Relaxed structures: Fm-3m CsH(100) on 6H SiC(10-10)

5 cells of CsH(100) on 2 of SiC(10-10), with [001] along [1-210]; the film is strained by −2.6% and −4.4% in the plane and −0.2% along its normal. The learned potential PET-MAD placed the film on the substrate, for up to three pairs of terminations. DFT then relaxed up to 6 Å on each side of the interface, with the rest of the substrate held and the rest of the film rigid, and the same atoms of each slab alone.

The strained slab of Fm-3m CsH(100) alone (30 Cs and 30 H atoms), relaxed in r2SCAN+rVV10:
60
Lattice="-6.1485 0 0 -3.0743 -15.0858 0 0 0 30.24" pbc="T T F"
Cs -5.233 -12.975 7.22
Cs -2.156 -9.943 7.174
Cs -5.24 -6.944 7.18
Cs -2.149 -3.921 7.196
Cs -5.242 -0.899 7.159
H -8.326 -12.968 7.334
H -5.242 -9.961 7.317
H -2.183 -6.944 7.322
H -5.234 -3.926 7.316
H -2.189 -0.913 7.315
H -2.198 -9.959 10.332
H -5.285 -6.943 10.337
H -5.295 -0.907 10.324
Cs -8.348 -12.979 10.413
H -5.266 -12.976 10.364
Cs -5.265 -9.957 10.395
Cs -2.201 -6.945 10.392
Cs -5.246 -3.92 10.395
H -2.177 -3.925 10.351
Cs -2.21 -0.907 10.388
H -8.331 -12.96 13.563
Cs -5.257 -12.96 13.563
H -5.257 -9.943 13.563
Cs -2.183 -9.943 13.563
Cs -5.257 -6.926 13.563
H -2.183 -6.926 13.563
H -5.257 -3.909 13.563
Cs -2.183 -3.909 13.563
Cs -5.257 -0.892 13.563
H -2.183 -0.892 13.563
Cs -8.331 -12.96 16.713
H -5.257 -12.96 16.713
Cs -5.257 -9.943 16.713
H -2.183 -9.943 16.713
H -5.257 -6.926 16.713
Cs -2.183 -6.926 16.713
Cs -5.257 -3.909 16.713
H -2.183 -3.909 16.713
H -5.257 -0.892 16.713
Cs -2.183 -0.892 16.713
H -8.329 -12.955 19.94
Cs -5.25 -12.956 19.882
H -5.255 -9.938 19.94
Cs -2.176 -9.939 19.882
Cs -5.25 -6.922 19.882
H -2.18 -6.92 19.94
H -5.255 -3.903 19.94
Cs -2.176 -3.905 19.882
Cs -5.25 -0.888 19.882
H -2.18 -0.886 19.94
H -5.284 -12.977 22.954
H -2.209 -9.96 22.954
H -5.284 -6.943 22.954
H -2.209 -3.925 22.954
H -5.284 -0.908 22.954
Cs -8.341 -12.97 23.081
Cs -5.267 -9.953 23.081
Cs -2.193 -6.936 23.081
Cs -5.267 -3.918 23.081
Cs -2.193 -0.901 23.081

The interface (84 C, 30 Cs, 30 H and 84 Si atoms), relaxed in r2SCAN+rVV10:
228
Lattice="-6.1485 0 0 -3.0743 -15.0858 0 0 0 51.2" pbc="T T F"
Si -6.157 -2.299 6.719
Si -3.083 -2.299 6.719
C -4.618 -3.287 7.294
C -1.543 -3.287 7.294
Si -4.619 -5.105 7.54
Si -1.544 -5.105 7.54
C -7.687 -9.13 8.041
C -4.613 -9.13 8.041
C -6.155 -5.978 8.013
C -3.081 -5.978 8.013
Si -6.147 -15.07 8.248
Si -3.073 -15.07 8.248
C -6.15 -13.272 8.246
C -3.076 -13.272 8.246
Si -6.151 -8.078 8.269
Si -3.077 -8.078 8.269
Si -7.688 -12.504 8.851
Si -4.613 -12.504 8.851
C -7.687 -10.386 8.962
C -4.613 -10.386 8.962
Si -4.612 -2.561 9.133
Si -1.537 -2.561 9.133
C -4.61 -0.69 9.074
C -1.536 -0.69 9.074
Si -6.15 -10.034 10.049
Si -3.075 -10.034 10.049
Si -6.149 -5.09 10.01
Si -3.075 -5.09 10.01
C -6.148 -3.205 9.974
C -3.074 -3.205 9.974
C -6.148 -8.171 10.126
C -3.074 -8.171 10.126
Si -7.685 -15.025 10.847
Si -4.61 -15.025 10.847
C -7.685 -13.123 10.802
C -4.611 -13.123 10.802
Si -7.686 -7.56 10.923
Si -4.612 -7.56 10.923
C -4.612 -5.673 10.863
C -1.537 -5.673 10.863
Si -6.149 -12.573 11.728
Si -3.074 -12.573 11.728
C -6.148 -0.611 11.737
C -3.073 -0.611 11.737
C -6.149 -10.698 11.783
C -3.074 -10.698 11.783
Si -6.149 -2.501 11.774
Si -3.075 -2.501 11.774
Si -7.686 -10.055 12.657
Si -4.611 -10.055 12.657
C -7.686 -8.17 12.657
C -4.611 -8.17 12.657
Si -4.611 -5.024 12.657
Si -1.537 -5.024 12.657
C -4.611 -3.138 12.657
C -1.537 -3.138 12.657
Si -6.148 -15.082 13.544
Si -3.074 -15.082 13.544
C -6.149 -13.191 13.544
C -3.074 -13.191 13.544
Si -6.148 -7.539 13.544
Si -3.074 -7.539 13.544
C -6.148 -5.648 13.544
C -3.074 -5.648 13.544
Si -7.686 -12.566 14.432
Si -4.611 -12.566 14.432
C -7.686 -10.681 14.432
C -4.611 -10.681 14.432
Si -4.611 -2.512 14.432
Si -1.537 -2.512 14.432
C -4.611 -0.627 14.432
C -1.537 -0.627 14.432
Si -6.148 -10.055 15.319
Si -3.074 -10.055 15.319
C -6.148 -8.17 15.319
C -3.074 -8.17 15.319
Si -6.148 -5.024 15.319
Si -3.074 -5.024 15.319
C -6.148 -3.138 15.319
C -3.074 -3.138 15.319
Si -7.686 -15.082 16.207
Si -4.611 -15.082 16.207
C -7.686 -13.191 16.207
C -4.611 -13.191 16.207
Si -4.611 -7.539 16.207
Si -1.537 -7.539 16.207
C -4.611 -5.648 16.207
C -1.537 -5.648 16.207
Si -6.149 -12.566 17.094
Si -3.074 -12.566 17.094
C -6.148 -10.681 17.094
C -3.074 -10.681 17.094
Si -6.148 -2.512 17.094
Si -3.074 -2.512 17.094
C -6.148 -0.627 17.094
C -3.074 -0.627 17.094
Si -7.686 -10.055 17.982
Si -4.611 -10.055 17.982
C -7.686 -8.17 17.982
C -4.611 -8.17 17.982
Si -4.611 -5.024 17.982
Si -1.537 -5.024 17.982
C -4.611 -3.138 17.982
C -1.537 -3.138 17.982
Si -6.148 -15.082 18.869
Si -3.074 -15.082 18.869
C -6.149 -13.191 18.869
C -3.074 -13.191 18.869
Si -6.148 -7.539 18.869
Si -3.074 -7.539 18.869
C -6.148 -5.648 18.869
C -3.074 -5.648 18.869
Si -7.686 -12.566 19.757
Si -4.611 -12.566 19.757
C -7.686 -10.681 19.757
C -4.611 -10.681 19.757
Si -4.611 -2.512 19.757
Si -1.537 -2.512 19.757
C -4.611 -0.627 19.757
C -1.537 -0.627 19.757
Si -6.151 -10.061 20.636
Si -3.071 -10.059 20.636
C -6.147 -8.177 20.641
C -3.074 -8.174 20.644
Si -6.134 -5.01 20.683
Si -3.084 -5.011 20.687
C -6.169 -3.13 20.683
C -3.053 -3.131 20.685
Si -7.684 -15.046 21.487
C -7.682 -13.172 21.519
C -4.608 -13.222 21.478
Si -7.682 -7.57 21.534
Si -4.613 -7.526 21.531
Si -1.534 -0.026 21.535
C -4.611 -5.662 21.555
C -1.532 -5.639 21.576
Si -6.112 -12.599 22.369
Si -3.103 -12.601 22.37
C -6.142 -10.729 22.396
C -3.077 -10.729 22.396
C -6.078 -0.59 22.37
C -3.14 -0.593 22.367
Si -6.065 -2.477 22.52
Si -3.158 -2.481 22.523
Si -7.687 -10.173 23.299
Si -4.605 -10.097 23.252
C -7.675 -8.283 23.296
C -4.623 -8.249 23.273
C -4.615 -3.233 23.314
Si -4.627 -5.083 23.437
Si -1.506 -5.489 23.45
C -1.536 -2.346 23.569
C -6.004 -13.23 24.115
C -3.199 -13.23 24.12
Si -3.089 -7.655 24.149
Si -6.135 -7.686 24.234
C -3.093 -5.843 24.179
Si -6.119 -0.083 24.204
Si -3.089 -0.083 24.192
C -6.119 -5.833 24.261
C -1.532 -1.229 24.4
Si -7.673 -13.117 24.869
Si -4.603 -12.482 25.018
C -7.678 -10.793 25.129
C -4.596 -10.619 25.082
C -7.673 -14.997 25.228
Si -6.176 -9.796 25.71
Si -3.017 -9.797 25.72
H -4.608 -12.943 26.477
Cs -4.921 -3.054 26.614
H -6.176 -9.793 27.235
Cs -1.59 -5.865 27.271
Cs -2 -0.495 27.805
H -1.84 -3.198 27.957
Cs -8.056 -12.521 28.273
H -4.913 -5.683 28.59
H -5.053 -0.177 28.698
Cs -4.185 -8.303 28.771
Cs -1.968 -3.486 30.873
H -2.088 -6.711 30.984
H -7.983 -12.381 31.355
H -4.819 -9.513 31.506
H -1.921 -0.41 31.476
Cs -5.141 -6.165 31.584
Cs -4.993 -0.565 31.56
Cs -4.905 -12.602 31.689
Cs -7.867 -9.465 31.809
H -4.999 -3.409 31.825
Cs -8.014 -12.498 34.734
H -4.94 -12.498 34.734
H -8.014 -9.481 34.734
Cs -4.94 -9.481 34.734
H -4.94 -6.464 34.734
Cs -1.866 -6.464 34.734
Cs -4.94 -3.447 34.734
H -1.866 -3.447 34.734
H -4.94 -0.43 34.734
Cs -1.866 -0.43 34.734
H -8.014 -12.498 37.884
Cs -4.94 -12.498 37.884
Cs -8.014 -9.481 37.884
H -4.94 -9.481 37.884
Cs -4.94 -6.464 37.884
H -1.866 -6.464 37.884
H -4.94 -3.447 37.884
Cs -1.866 -3.447 37.884
Cs -4.94 -0.43 37.884
H -1.866 -0.43 37.884
Cs -8.008 -12.494 41.053
H -4.938 -12.493 41.111
H -8.012 -9.476 41.111
Cs -4.933 -9.477 41.053
H -4.938 -6.458 41.111
Cs -1.859 -6.46 41.053
Cs -4.933 -3.443 41.053
H -1.864 -3.441 41.111
H -4.938 -0.424 41.111
Cs -1.859 -0.426 41.053
H -8.041 -12.515 44.125
H -4.967 -9.498 44.125
H -1.893 -6.48 44.125
H -4.967 -3.463 44.125
H -1.893 -0.446 44.125
Cs -4.95 -12.508 44.251
Cs -8.025 -9.491 44.251
Cs -4.95 -6.473 44.251
Cs -1.876 -3.456 44.251
Cs -4.95 -0.439 44.251

The interface (84 C, 30 Cs, 30 H and 84 Si atoms), relaxed in r2SCAN+rVV10:
228
Lattice="-6.1485 0 0 -3.0743 -15.0858 0 0 0 50.4" pbc="T T F"
Si -7.685 -10.041 6.784
Si -4.61 -10.041 6.784
C -4.612 -3.165 6.807
C -1.537 -3.165 6.807
C -7.689 -8.257 6.924
C -4.615 -8.257 6.924
Si -4.616 -4.886 7.053
Si -1.542 -4.886 7.053
Si -6.152 -7.607 7.606
Si -3.078 -7.607 7.606
C -6.153 -5.708 7.64
C -3.079 -5.708 7.64
C -6.148 -13.239 7.819
C -3.074 -13.239 7.819
Si -6.15 -14.954 7.945
Si -3.076 -14.954 7.945
Si -7.685 -12.57 8.519
Si -4.611 -12.57 8.519
Si -4.612 -2.55 8.516
Si -1.538 -2.55 8.516
C -4.612 -0.673 8.546
C -1.538 -0.673 8.546
C -7.684 -10.707 8.587
C -4.61 -10.707 8.587
Si -6.147 -10.055 9.452
Si -3.073 -10.055 9.452
C -6.15 -8.174 9.464
C -3.076 -8.174 9.464
Si -6.15 -5.021 9.479
Si -3.076 -5.021 9.479
C -6.149 -3.142 9.457
C -3.075 -3.142 9.457
Si -7.688 -7.559 10.334
Si -4.613 -7.559 10.334
C -4.612 -5.658 10.337
C -1.538 -5.658 10.337
Si -7.686 -15.053 10.377
Si -4.612 -15.053 10.377
C -7.686 -13.183 10.366
C -4.612 -13.183 10.366
Si -6.149 -12.563 11.229
Si -3.075 -12.563 11.229
C -6.148 -10.677 11.236
C -3.074 -10.677 11.236
Si -6.149 -2.519 11.227
Si -3.075 -2.519 11.227
C -6.149 -0.635 11.226
C -3.075 -0.635 11.226
Si -7.686 -10.055 12.119
Si -4.611 -10.055 12.119
C -7.686 -8.17 12.119
C -4.611 -8.17 12.119
Si -4.611 -5.024 12.119
Si -1.537 -5.024 12.119
C -4.611 -3.138 12.119
C -1.537 -3.138 12.119
Si -6.148 -15.082 13.007
Si -3.074 -15.082 13.007
C -6.149 -13.191 13.007
C -3.074 -13.191 13.007
Si -6.148 -7.539 13.007
Si -3.074 -7.539 13.007
C -6.148 -5.648 13.007
C -3.074 -5.648 13.007
Si -7.686 -12.566 13.894
Si -4.611 -12.566 13.894
C -7.686 -10.681 13.894
C -4.611 -10.681 13.894
Si -4.611 -2.512 13.894
Si -1.537 -2.512 13.894
C -4.611 -0.627 13.894
C -1.537 -0.627 13.894
Si -6.148 -10.055 14.782
Si -3.074 -10.055 14.782
C -6.148 -8.17 14.782
C -3.074 -8.17 14.782
Si -6.148 -5.024 14.782
Si -3.074 -5.024 14.782
C -6.148 -3.138 14.782
C -3.074 -3.138 14.782
Si -7.686 -15.082 15.669
Si -4.611 -15.082 15.669
C -7.686 -13.191 15.669
C -4.611 -13.191 15.669
Si -4.611 -7.539 15.669
Si -1.537 -7.539 15.669
C -4.611 -5.648 15.669
C -1.537 -5.648 15.669
Si -6.149 -12.566 16.557
Si -3.074 -12.566 16.557
C -6.148 -10.681 16.557
C -3.074 -10.681 16.557
Si -6.148 -2.512 16.557
Si -3.074 -2.512 16.557
C -6.148 -0.627 16.557
C -3.074 -0.627 16.557
Si -7.686 -10.055 17.444
Si -4.611 -10.055 17.444
C -7.686 -8.17 17.444
C -4.611 -8.17 17.444
Si -4.611 -5.024 17.444
Si -1.537 -5.024 17.444
C -4.611 -3.138 17.444
C -1.537 -3.138 17.444
Si -6.148 -15.082 18.331
Si -3.074 -15.082 18.331
C -6.149 -13.191 18.331
C -3.074 -13.191 18.331
Si -6.148 -7.539 18.331
Si -3.074 -7.539 18.331
C -6.148 -5.648 18.331
C -3.074 -5.648 18.331
Si -7.686 -12.566 19.219
Si -4.611 -12.566 19.219
C -7.686 -10.681 19.219
C -4.611 -10.681 19.219
Si -4.611 -2.512 19.219
Si -1.537 -2.512 19.219
C -4.611 -0.627 19.219
C -1.537 -0.627 19.219
Si -6.148 -10.066 20.143
Si -3.073 -10.059 20.063
C -6.147 -8.178 20.13
C -3.072 -8.173 20.114
Si -6.148 -5.021 20.109
Si -3.074 -5.019 20.111
C -6.149 -3.145 20.106
C -3.074 -3.132 20.106
C -7.677 -13.195 21.006
C -4.627 -13.197 21.001
Si -4.606 -7.51 20.97
Si -1.539 -7.508 20.97
C -4.61 -5.64 20.994
C -1.537 -5.639 20.995
Si -4.613 -0.01 21.01
Si -1.542 -0.011 21.008
C -3.072 -10.694 21.778
Si -6.151 -12.57 21.919
Si -3.08 -12.597 21.861
Si -6.149 -2.518 21.882
Si -3.083 -2.492 21.874
C -6.153 -0.655 21.874
C -3.077 -0.597 21.919
C -6.146 -10.682 21.996
Si -7.767 -10.082 22.788
Si -4.523 -10.087 22.792
C -7.694 -8.213 22.821
C -4.596 -8.217 22.818
Si -4.613 -5.029 22.828
Si -1.538 -5.032 22.831
C -4.626 -3.166 22.757
C -1.528 -3.168 22.758
Si -6.143 -7.417 23.406
Si -3.073 -7.398 23.439
C -3.098 -13.353 23.609
C -6.148 -5.699 23.565
C -3.075 -5.679 23.585
Si -6.153 -0.116 23.704
Si -6.153 -15.073 23.785
C -6.147 -13.103 23.767
Si -7.802 -12.534 24.415
C -3.818 -10.843 24.369
C -2.396 -10.839 24.356
Si -4.266 -2.392 24.428
Si -1.933 -2.356 24.377
C -4.62 -0.642 24.539
Si -4.507 -12.594 24.557
C -1.531 -0.638 24.566
H -4.456 -13.022 25.993
Cs -3.306 -5.156 27.082
Cs -6.376 -8.139 27.309
Cs -6.374 -14.524 27.435
H -3.296 -8.107 27.609
H -6.404 -11.41 27.683
Cs -3.294 -10.945 27.75
Cs -6.312 -2.275 27.714
H -6.375 -5.166 27.807
H -3.238 -2.27 27.972
H -6.371 -8.182 30.633
H -6.391 -14.216 30.683
Cs -3.297 -8.073 30.733
Cs -6.374 -11.152 30.806
Cs -6.381 -5.143 30.78
H -6.353 -2.018 30.807
H -3.299 -11.187 30.854
H -3.308 -5.159 30.93
Cs -3.281 -2.223 30.915
Cs -3.315 -14.159 31.013
Cs -6.373 -14.178 33.991
H -3.299 -14.178 33.991
H -6.373 -11.161 33.991
Cs -3.299 -11.161 33.991
Cs -6.373 -8.144 33.991
H -3.299 -8.144 33.991
H -6.373 -5.127 33.991
Cs -3.299 -5.127 33.991
Cs -6.373 -2.109 33.991
H -3.299 -2.109 33.991
H -6.373 -14.178 37.141
Cs -3.299 -14.178 37.141
Cs -6.373 -11.161 37.141
H -3.299 -11.161 37.141
H -6.373 -8.144 37.141
Cs -3.299 -8.144 37.141
Cs -6.373 -5.127 37.141
H -3.299 -5.127 37.141
H -6.373 -2.109 37.141
Cs -3.299 -2.109 37.141
Cs -6.366 -14.174 40.31
Cs -3.292 -11.157 40.31
Cs -6.366 -8.14 40.31
Cs -3.292 -5.122 40.31
Cs -6.366 -2.105 40.31
H -3.297 -14.172 40.368
H -6.371 -11.155 40.368
H -3.297 -8.138 40.368
H -6.371 -5.121 40.368
H -3.297 -2.104 40.368
H -6.4 -14.194 43.382
H -3.326 -11.177 43.382
H -6.4 -8.16 43.382
H -3.326 -5.143 43.382
H -6.4 -2.126 43.382
Cs -3.309 -14.188 43.508
Cs -6.383 -11.17 43.508
Cs -3.309 -8.153 43.508
Cs -6.383 -5.136 43.508
Cs -3.309 -2.119 43.508
